Relaxed surfaces of NbPSe (Immm)

Miller indices refer to the conventional cell with roughly a = 3.5 Å, b = 4.8 Å, c = 12.3 Å. A slab's termination, or an adsorbate's site, needn't be the most stable one. Unless it was free, the lattice is the bulk crystal's, which may come from another functional.

A (011) slab (6 Nb, 6 P and 6 Se atoms), relaxed in PBEsol:
18
Lattice="3.4287 0 0 1.7143 6.6492 0 0 0 26.3218" pbc="T T F"
Se 3.429 4.03 7.238
P 3.429 0.471 7.468
Nb 1.714 2.259 8.241
Nb 3.429 6.083 9.15
P 3.429 1.24 9.813
Se 1.714 4.181 9.979
Se 3.429 5.94 11.859
P 3.429 2.119 11.978
Nb 1.714 3.957 12.618
Nb 1.714 1.252 13.703
P 3.429 3.09 14.344
Se 1.714 5.918 14.463
Se 1.714 1.028 16.342
P 3.429 3.969 16.509
Nb 1.714 5.775 17.172
Nb 1.714 2.95 18.08
P 3.429 4.738 18.854
Se 3.429 1.179 19.083

A (103) slab (10 Nb, 10 P and 10 Se atoms), relaxed in PBEsol:
30
Lattice="4.8052 0 0 -2.4026 8.0554 0 0 0 26.1358" pbc="T T F"
Se 2.403 0.564 7.27
P 1.242 3.692 7.798
P 3.563 3.692 7.798
Nb 0 5.88 7.794
Se 2.403 6.833 7.866
Nb 0 1.486 8.206
Nb 0 3.735 10.08
Se 0 6.412 10.206
P 1.264 1.478 10.407
P 3.542 1.478 10.407
Se 2.403 4.638 10.795
Nb 2.403 7.357 10.856
Nb 0 1.519 12.678
Se 0 4.215 12.739
P -1.148 7.355 13.068
P 1.148 7.355 13.068
Se 2.403 2.439 13.397
Nb 2.403 5.135 13.458
Se 0 2.015 15.34
Nb 2.403 7.352 15.279
P -1.139 5.176 15.729
P 1.139 5.176 15.729
Se 2.403 0.242 15.93
Nb 2.403 2.918 16.055
Nb 2.403 5.168 17.93
Nb 2.403 0.774 18.341
P 1.161 2.962 18.338
P 3.644 2.962 18.338
Se 2.403 7.876 18.269
Se 0 6.09 18.866

A (105) slab (12 Nb, 12 P and 12 Se atoms), relaxed in PBEsol:
36
Lattice="4.8052 0 0 -2.4026 10.5789 0 0 0 27.078" pbc="T T F"
Se 0 7.393 7.435
Nb 2.403 7.982 8.365
P -1.157 10.15 8.612
P 1.157 10.15 8.612
Nb 0 1.657 9.138
Se 0 4.362 9.191
Se 2.403 2.491 9.442
Nb 2.403 5 10.363
P -1.15 7.238 10.474
P 1.15 7.238 10.474
Nb 2.403 9.515 10.798
Se 0 1.499 11.594
Se 0 10.217 11.7
Nb 2.403 2.244 12.413
P 1.14 4.483 12.493
P 3.665 4.483 12.493
Nb 2.403 6.737 12.683
Se 2.403 9.315 13.473
Se 0 7.463 13.605
Nb 0 10.042 14.395
P 1.14 1.717 14.585
P 3.665 1.717 14.585
Nb 2.403 3.956 14.665
Se 2.403 6.562 15.378
Se 0 4.7 15.484
Nb 0 7.264 16.28
P -1.253 9.54 16.604
P 1.253 9.54 16.604
Nb 2.403 1.2 16.715
Se 2.403 3.708 17.636
Se 0 1.838 17.887
Nb 0 4.543 17.94
P -1.246 6.628 18.466
P 1.246 6.628 18.466
Nb 0 8.797 18.713
Se 2.403 9.386 19.643

A (101) slab (10 Nb, 10 P and 10 Se atoms), relaxed in PBEsol:
30
Lattice="4.8052 0 0 -2.4026 6.4326 0 0 0 30.5358" pbc="T T F"
Se 0 1.9 7.307
Nb 2.403 1.013 7.804
P -1.242 5.519 8.646
P 1.242 5.519 8.646
Se 2.403 2.614 9.707
Nb 0 3.718 9.896
Nb 2.403 0.105 10.691
Se 0 1.224 10.983
P -1.256 4.623 11.95
P 1.256 4.623 11.95
Se 2.403 1.596 12.951
Nb 0 2.756 13.235
Nb 0 5.533 14.019
Se 0 0.247 14.309
P -1.275 3.691 15.268
P 1.275 3.691 15.268
Se 2.403 0.703 16.227
Nb 0 1.85 16.517
Nb 0 4.626 17.301
Se 2.403 5.786 17.584
P 1.256 2.759 18.586
P 3.549 2.759 18.586
Se 0 6.159 19.553
Nb 0 0.845 19.845
Nb 0 3.664 20.64
Se 2.403 4.769 20.828
P 1.242 1.864 21.889
P 3.564 1.864 21.889
Nb 2.403 6.369 22.732
Se 0 5.482 23.229

A (114) slab (10 Nb, 10 P and 10 Se atoms), relaxed in PBEsol:
30
Lattice="5.9031 0 0 1.0314 8.3426 0 0 0 24.1722" pbc="T T F"
P 2.92 1.383 7.448
Se 2.948 4.998 7.398
Se 5.898 5.507 8.139
Nb 4.642 3.11 8.224
Nb 4.045 7.28 8.17
P 4.847 0.631 8.366
P 1.954 7.932 9.461
Se 0.942 2.942 9.606
Nb 2.914 1.157 10.008
Nb 1.943 5.421 10.025
Se 3.818 3.621 10.473
P 3.989 6.921 10.585
P 5.867 6.025 11.543
Se 4.939 1.038 11.727
Nb 1.999 7.547 12.018
Nb 5.895 3.536 12.154
Se 1.924 1.702 12.445
P 2.027 5.057 12.63
P 3.906 4.162 13.587
Se 4.076 7.462 13.699
Nb 5.951 5.662 14.147
Nb 3.949 1.583 14.164
Se 1.05 8.141 14.566
P 5.941 3.151 14.711
P 2.016 2.109 15.806
Nb 3.252 7.973 15.948
Nb 3.849 3.803 16.002
Se 1.997 5.575 16.034
P 3.944 1.357 16.724
Se 4.946 6.085 16.774

A (215) slab (16 Nb, 16 P and 16 Se atoms), relaxed in PBEsol:
48
Lattice="8.4061 0 0 3.5615 8.9804 0 0 0 24.8904" pbc="T T F"
Se 2.957 1.111 7.435
Se 8.953 7.9 7.511
P 4.016 7.783 7.596
Nb 6.39 7.562 7.889
P 8.029 0.937 8.077
Nb 5.549 1.437 8.213
P 7.304 3.179 8.706
Se 10 5.243 8.786
Nb 1.384 2.627 8.987
Se 3.999 3.448 8.962
P 6.667 5.415 9.243
Nb 4.212 6.058 9.321
Nb 8.479 6.99 10.204
P 6 7.782 10.182
Se 5.095 0.678 10.5
Se 11.043 7.778 10.536
Nb 7.664 1.444 10.592
P 1.76 0.859 10.798
P 9.451 3.182 11.45
Nb 3.533 2.506 11.64
Se 3.71 5.174 11.735
Se 6.109 3.263 11.771
Nb 6.312 5.909 11.829
P 8.808 5.281 12.091
P 8.079 7.569 12.799
Se 7.217 0.607 13.119
Nb 10.576 6.94 13.062
Se 4.771 7.676 13.156
Nb 1.387 1.363 13.251
P 3.874 0.687 13.44
P 3.16 3.011 14.093
Nb 5.662 2.425 14.298
Se 8.23 3.191 14.391
Se 5.845 5.072 14.354
P 2.481 5.067 14.708
Nb 8.408 5.859 14.687
Nb 4.269 6.792 15.569
P 10.22 7.434 15.647
Se 0.921 0.421 15.928
Nb 3.536 1.243 15.903
Se 6.887 7.606 16.104
P 6.022 0.69 16.185
Nb 7.777 2.433 16.678
P 5.297 2.933 16.814
Nb 10.497 5.288 17.001
P 4.465 5.067 17.295
Se 7.934 4.949 17.379
Se 1.962 2.759 17.455

A (100) slab (12 Nb, 12 P and 12 Se atoms), relaxed in PBEsol:
36
Lattice="4.8052 0 0 0 12.3998 0 0 0 25.066" pbc="T T F"
Se 2.402 3.857 7.082
P 2.403 12.394 7.373
Nb 0 4.559 7.76
Se 0 9.82 8.872
P 1.233 6.188 9.097
P 3.572 6.188 9.097
Nb 2.403 1.487 9.171
Se 0 2.511 9.161
Nb 2.403 10.948 9.243
Nb 0 7.648 10.737
Se 2.403 8.754 10.749
P 1.141 0.03 10.832
P 3.664 0.03 10.832
Nb 0 4.682 10.821
Se 2.403 3.59 10.87
Se 0 9.762 12.439
P 1.249 6.2 12.533
P 3.556 6.2 12.533
Nb 2.403 10.954 12.508
Nb 2.403 1.446 12.558
Se 0 2.638 12.627
Nb 0 7.718 14.246
Se 2.403 8.81 14.196
P 1.141 12.369 14.234
P 3.664 12.37 14.234
Se 2.403 3.646 14.317
Nb 0 4.752 14.329
Nb 2.403 1.452 15.823
Se 0 9.889 15.905
Nb 2.402 10.913 15.895
P 1.233 6.212 15.969
P 3.572 6.212 15.969
Se 0 2.579 16.194
Nb 0 7.84 17.306
P 2.403 0.005 17.693
Se 2.403 8.543 17.984

A (107) slab (14 Nb, 14 P and 14 Se atoms), relaxed in PBEsol:
42
Lattice="4.8052 0 0 -2.4026 13.5073 0 0 0 27.3202" pbc="T T F"
Se 0 6.311 7.49
Nb 2.403 6.739 8.493
Se 0 3.067 9.053
P -1.162 8.843 9.07
P 1.162 8.843 9.07
Nb 2.403 10.821 9.899
Nb 2.403 3.552 10.035
Se 0 11.6 10.315
Se 2.403 13.477 10.37
P 1.152 5.725 10.483
P 3.653 5.725 10.483
Nb 2.403 7.902 11.156
Nb 2.403 0.42 11.607
P 1.148 2.611 12.035
P 3.657 2.611 12.035
Se 0 8.457 12.13
Se 2.403 10.315 12.309
Nb 2.403 4.834 12.573
Nb 0 10.913 13.2
Se 0 5.43 13.573
Se 2.403 7.276 13.748
P -1.273 13.107 13.66
P 1.273 13.107 13.66
Nb 2.403 1.793 14.12
Nb 0 7.871 14.747
Se 0 2.39 15.011
Se 2.403 4.249 15.19
P -1.254 10.094 15.285
P 1.254 10.094 15.285
Nb 0 12.286 15.714
Nb 0 4.804 16.164
P 1.25 6.981 16.838
P 3.555 6.981 16.838
Se 2.403 1.105 17.005
Se 2.403 12.736 16.95
Nb 0 9.154 17.286
Nb 0 1.885 17.421
P 1.24 3.863 18.25
P 3.565 3.863 18.25
Se 2.403 9.639 18.267
Nb 0 5.967 18.827
Se 2.403 6.395 19.83

A (215) slab (16 Nb, 16 P and 16 Se atoms), relaxed in PBEsol:
48
Lattice="8.4061 0 0 3.5615 8.9804 0 0 0 25.4425" pbc="T T F"
Se 8.523 8.208 7.19
P 8.215 1.163 7.723
Nb 5.753 1.422 7.882
P 7.404 3.236 8.314
Se 4 3.287 8.352
Se 10.046 5.36 8.362
Nb 1.398 2.801 8.717
P 6.628 5.442 8.972
Nb 4.193 5.901 9.112
P 5.945 7.621 9.605
Nb 8.424 7.058 9.801
Se 11.058 7.794 9.997
Se 5.11 0.681 10.144
Nb 7.69 1.47 10.216
P 1.79 0.825 10.327
P 9.461 3.186 11.093
Nb 3.51 2.47 11.282
Se 6.116 3.248 11.419
Se 3.731 5.113 11.402
Nb 6.291 5.901 11.497
P 8.808 5.281 11.669
P 8.075 7.58 12.368
Nb 10.564 6.926 12.59
Se 7.219 0.593 12.703
Se 4.733 7.678 12.74
Nb 1.389 1.345 12.852
P 3.877 0.691 13.074
P 3.145 2.99 13.773
Nb 5.661 2.37 13.945
Se 8.222 3.158 14.041
Se 5.837 5.022 14.024
Nb 8.442 5.801 14.161
P 2.491 5.085 14.349
P 10.163 7.446 15.115
Nb 4.262 6.801 15.226
Se 6.842 7.59 15.298
Se 0.894 0.476 15.445
Nb 3.528 1.213 15.642
P 6.008 0.65 15.837
Nb 7.76 2.369 16.33
P 5.325 2.828 16.471
Nb 10.554 5.47 16.725
Se 1.906 2.91 17.081
P 4.549 5.035 17.128
Se 7.953 4.983 17.09
Nb 6.199 6.849 17.56
P 3.737 7.108 17.72
Se 3.43 0.062 18.253
